Relaxed surfaces of TiNb5C5 (Cm)

Miller indices refer to the conventional cell with roughly a = 5.4 Å, b = 9.4 Å, c = 5.4 Å, beta = 109.5°. A slab's termination, or an adsorbate's site, needn't be the most stable one. Unless it was free, the lattice is the bulk crystal's, which may come from another functional.

A (131) slab (25 C, 25 Nb and 5 Ti atoms), relaxed in r2SCAN with the first 11 atoms held:
55
Lattice="7.0305 0 0 2.8332 8.475 0 0 0 23.8623" pbc="T T F"
Nb 6.639 2.451 11.835
C 6.011 0.337 11.945
C 1.76 1.747 11.935
C 4.57 3.176 11.901
Nb 2.432 3.769 11.938
Nb 8.029 6.771 11.902
C 5.978 7.417 11.94
Ti 3.937 8.261 11.936
Nb 3.915 1.081 12.027
C 7.391 4.587 11.954
Nb 5.373 5.231 11.976
C 1.723 1.789 7.364
C 4.593 3.178 7.431
C 6.022 7.364 7.387
C 5.952 0.335 7.473
C 3.148 5.974 7.462
Nb 3.814 1.025 7.598
Nb 6.591 2.325 7.639
Nb 2.593 3.779 7.608
Nb 5.196 5.346 7.592
Ti 8.131 6.866 7.626
Nb 3.939 8.138 7.605
Nb 3.144 5.99 9.649
Nb 1.739 1.786 9.696
C 6.665 2.462 9.716
C 2.507 3.868 9.708
C 5.274 5.286 9.704
C 8.097 6.706 9.696
Nb 5.972 7.349 9.75
C 3.881 8.111 9.741
Nb 6.043 0.287 9.788
Ti 4.605 3.29 9.762
Nb 7.423 4.613 9.795
Nb 5.958 0.273 14.122
Nb 4.522 3.211 14.092
Ti 7.442 4.687 14.115
Nb 5.966 7.405 14.063
C 3.882 8.119 14.137
C 3.862 1.062 14.164
Nb 1.804 1.735 14.174
C 2.458 3.892 14.154
C 5.325 5.273 14.167
Nb 3.213 6.014 14.221
C 8.112 6.686 14.167
Ti 3.966 1.205 16.239
Nb 5.274 5.128 16.243
Nb 6.733 2.463 16.281
Nb 2.407 3.847 16.258
Nb 8.208 6.657 16.282
Nb 3.781 8.222 16.273
C 4.6 3.152 16.398
C 3.205 6.013 16.426
C 5.952 0.335 16.471
C 1.812 1.709 16.487
C 7.382 4.608 16.465

A (10-1) slab (25 C, 25 Nb and 5 Ti atoms), relaxed in r2SCAN with the first 11 atoms held:
55
Lattice="6.2957 0 0 0 9.4157 0 0 0 23.9859" pbc="T T F"
Nb 4.73 0 11.858
Nb 1.536 3.039 11.945
Nb 1.536 6.377 11.945
C 3.135 1.539 11.976
C 0.021 1.559 11.976
Nb 4.768 3.05 12.015
C 0.004 4.708 11.961
Nb 4.768 6.366 12.015
C 0.021 7.857 11.976
C 3.135 7.877 11.976
Ti 1.579 0 12.128
C 6.282 1.601 7.428
C 3.144 4.708 7.439
C 6.282 7.815 7.428
C 3.153 1.57 7.482
C 3.153 7.846 7.482
Nb 1.638 3.03 7.644
Nb 4.648 3.04 7.624
Nb 1.638 6.386 7.644
Nb 4.648 6.375 7.624
Nb 1.542 0 7.683
Ti 4.734 0 7.658
C 4.718 0 9.731
Nb 6.279 1.618 9.739
C 4.737 3.136 9.732
C 1.559 3.161 9.731
Nb 3.147 4.708 9.671
C 1.559 6.254 9.731
C 4.737 6.28 9.732
Nb 6.279 7.798 9.739
Nb 3.181 1.612 9.809
Nb 3.181 7.804 9.809
Ti 0 4.708 9.904
Nb 3.126 1.63 14.144
Nb 0.011 4.708 14.083
Nb 3.126 7.786 14.144
C 1.587 0 14.192
Nb 0.025 1.613 14.215
C 1.599 3.136 14.213
C 4.711 3.164 14.22
C 1.599 6.279 14.213
C 4.711 6.252 14.22
Nb 0.025 7.802 14.215
Ti 3.164 4.708 14.315
Nb 1.562 0 16.297
Ti 4.761 0 16.318
Nb 4.667 3.02 16.313
Nb 1.657 3.055 16.33
Nb 1.657 6.361 16.33
Nb 4.667 6.396 16.313
C 0.005 1.602 16.537
C 3.167 1.568 16.473
C 3.161 4.708 16.496
C 0.005 7.814 16.537
C 3.167 7.848 16.473

A (021) slab (15 C, 15 Nb and 3 Ti atoms), relaxed in r2SCAN with the first 11 atoms held:
33
Lattice="5.4683 0 0 0.8954 6.9732 0 0 0 24.4999" pbc="T T F"
Nb 2.67 4.887 10.863
C 1.822 2.961 11.107
Nb 0.81 1.002 11.427
C 0.883 5.926 11.637
Nb 5.404 3.962 11.874
C 4.534 1.905 12.253
Nb 4.59 6.812 12.61
C 3.617 4.825 12.84
Ti 2.844 2.783 13.057
C 1.822 0.856 13.407
Nb 1.856 5.872 13.637
Nb 4.394 1.023 7.51
C 4.429 6.196 7.674
C 2.743 2.123 8.068
Nb 3.6 4.253 8.094
Nb 1.781 0.152 8.511
C 1.844 5.076 8.747
Nb 1.032 3.006 9.099
C 5.431 1.019 9.344
Ti 5.601 5.943 9.576
C 4.571 4.031 9.922
Nb 3.685 2.052 10.19
Nb 5.412 1.729 14.305
C 5.439 6.765 14.575
Nb 4.426 4.817 14.919
C 3.653 2.747 15.144
Nb 2.613 0.789 15.374
C 2.677 5.697 15.741
Nb 1.867 3.649 15.978
C 0.88 1.652 16.411
Ti 0.961 6.506 16.389
C 5.599 4.558 16.841
Nb 4.736 2.765 16.999

A (110) slab (15 C, 15 Nb and 3 Ti atoms), relaxed in r2SCAN with the first 11 atoms held:
33
Lattice="5.4442 0 0 -0.9234 5.3842 0 0 0 27.5756" pbc="T T F"
Nb 3.978 3.444 11.908
C 2.256 2.212 12.285
Ti 0.395 1.11 12.731
C 3.197 5.164 13.033
Nb 1.401 3.936 13.499
C -0.454 2.679 13.776
Nb 3.11 1.448 14.066
C 1.337 0.237 14.509
Nb 4.114 4.293 14.856
C 2.258 3.146 15.306
Nb 0.552 1.943 15.668
Nb 1.216 2.048 7.54
C 5.015 0.911 7.802
Ti 2.286 5.008 8.343
C 0.505 3.708 8.416
Nb 4.147 2.521 8.975
C 2.291 1.243 9.209
Nb -0.463 5.378 9.505
C 3.154 4.221 9.993
Nb 1.417 2.859 10.382
C 5.001 1.724 10.785
Nb 3.292 0.548 11.138
Nb 1.248 4.835 16.439
C -0.484 3.641 16.803
Ti 3.102 2.554 17.195
C 1.387 1.182 17.564
Nb 4.98 0.01 18.056
C 2.252 4.117 18.319
Nb 0.366 2.874 18.588
C 4.024 1.707 19.112
Nb 2.242 0.39 19.248
C -0.488 4.493 19.774
Nb 3.289 3.352 20.019

A (13-1) slab (20 C, 20 Nb and 4 Ti atoms), relaxed in r2SCAN with the first 16 atoms held:
44
Lattice="6.2957 0 0 1.5668 8.1903 0 0 0 24.9392" pbc="T T F"
C 3.164 0.899 11.17
C 6.278 0.887 11.153
C 1.588 3.641 11.187
C 4.702 3.653 11.204
C 6.29 6.377 11.17
Nb 1.615 1.724 12.413
Nb 4.68 1.775 12.364
Nb 6.297 4.633 12.395
Nb 1.527 7.349 12.527
Ti 3.146 4.412 12.55
Nb 4.758 7.286 12.558
C 3.147 2.721 13.739
C 1.588 5.433 13.738
C 4.702 5.421 13.722
C 3.126 8.187 13.772
C 6.308 8.175 13.755
Ti 1.569 3.666 7.617
Nb 3.124 6.321 7.618
Nb 6.318 6.336 7.584
C 3.154 4.49 8.557
C 6.318 4.531 8.633
C 1.538 7.293 8.566
C 4.752 7.266 8.556
C 1.564 1.962 8.663
Nb 1.591 0.17 9.754
Nb 4.752 5.339 9.856
Nb 3.109 2.829 9.957
Nb 6.341 2.772 9.989
Nb 1.578 5.46 9.966
Ti 6.286 8.06 9.985
Nb 3.107 6.303 14.931
Nb 3.151 0.997 14.961
Nb 1.568 3.613 14.982
Nb 6.33 6.252 14.982
Nb 4.689 3.736 15.091
Ti 6.288 0.696 15.179
C 3.138 4.542 16.322
C 1.572 7.111 16.275
C 1.583 1.748 16.369
C 4.716 1.782 16.364
C 6.264 4.589 16.385
Nb 6.307 2.716 17.31
Nb 1.577 5.417 17.345
Nb 3.125 2.703 17.36

A (010) slab (30 C, 30 Nb and 6 Ti atoms), relaxed in r2SCAN with the first 28 atoms held:
66
Lattice="6.2957 0 0 -0.0094 8.9361 0 0 0 28.9036" pbc="T T F"
Nb 3.142 2.113 12.098
Ti -0.003 2.383 12.098
C -0.004 4.45 12.098
Nb 6.285 6.581 12.098
Ti 3.14 6.851 12.098
C 3.139 8.918 12.098
C 4.737 2.231 13.636
C 1.584 6.699 13.636
C 1.555 2.231 13.657
C 4.698 6.699 13.657
Nb 4.681 0.036 13.756
Nb 4.759 4.434 13.767
Nb 1.528 4.504 13.756
Nb 1.607 8.902 13.767
Nb 0.04 2.2 15.137
Nb 3.104 2.27 15.148
Nb 3.183 6.668 15.137
Nb 6.248 6.738 15.148
C 6.274 4.465 15.247
C 3.122 8.933 15.247
C 3.16 4.465 15.267
C 0.008 8.933 15.267
Ti 1.573 0.149 16.806
C 1.572 2.216 16.806
Nb 1.566 4.347 16.806
Ti 4.717 4.617 16.806
C 4.715 6.684 16.806
Nb 4.709 8.815 16.806
C 1.571 2.225 7.504
Ti 1.575 0.152 7.613
Nb 1.565 4.307 7.581
C 3.153 4.47 8.827
C -0.004 8.92 8.848
C 0.006 4.477 8.873
C 3.106 8.921 8.901
Nb 0.044 2.182 9.08
Nb 3.086 2.254 9.073
Nb 3.087 6.672 9.114
Nb 0.048 6.768 9.102
Nb 4.762 4.452 10.333
Nb 4.675 0.013 10.356
Nb 1.588 -0.001 10.533
C 1.553 2.233 10.545
Nb 1.544 4.468 10.514
C 4.694 6.701 10.498
C 4.732 2.231 10.553
C 1.587 6.702 10.557
C 3.162 4.465 18.347
Nb 3.121 2.233 18.391
C 6.272 4.465 18.406
Nb 3.156 6.7 18.368
C 0.005 8.931 18.35
C 3.117 8.933 18.359
Nb 6.242 6.714 18.545
Nb 0.042 2.217 18.573
Nb 4.662 0.018 19.83
Nb 4.663 4.436 19.79
Nb 1.624 4.53 19.802
Nb 1.61 8.881 19.823
C 1.583 2.24 20.031
C 4.683 6.685 20.003
C 4.73 2.235 20.078
C 1.574 6.684 20.054
Nb 3.141 2.069 21.323
Ti 3.142 6.851 21.29
C 3.139 8.923 21.399
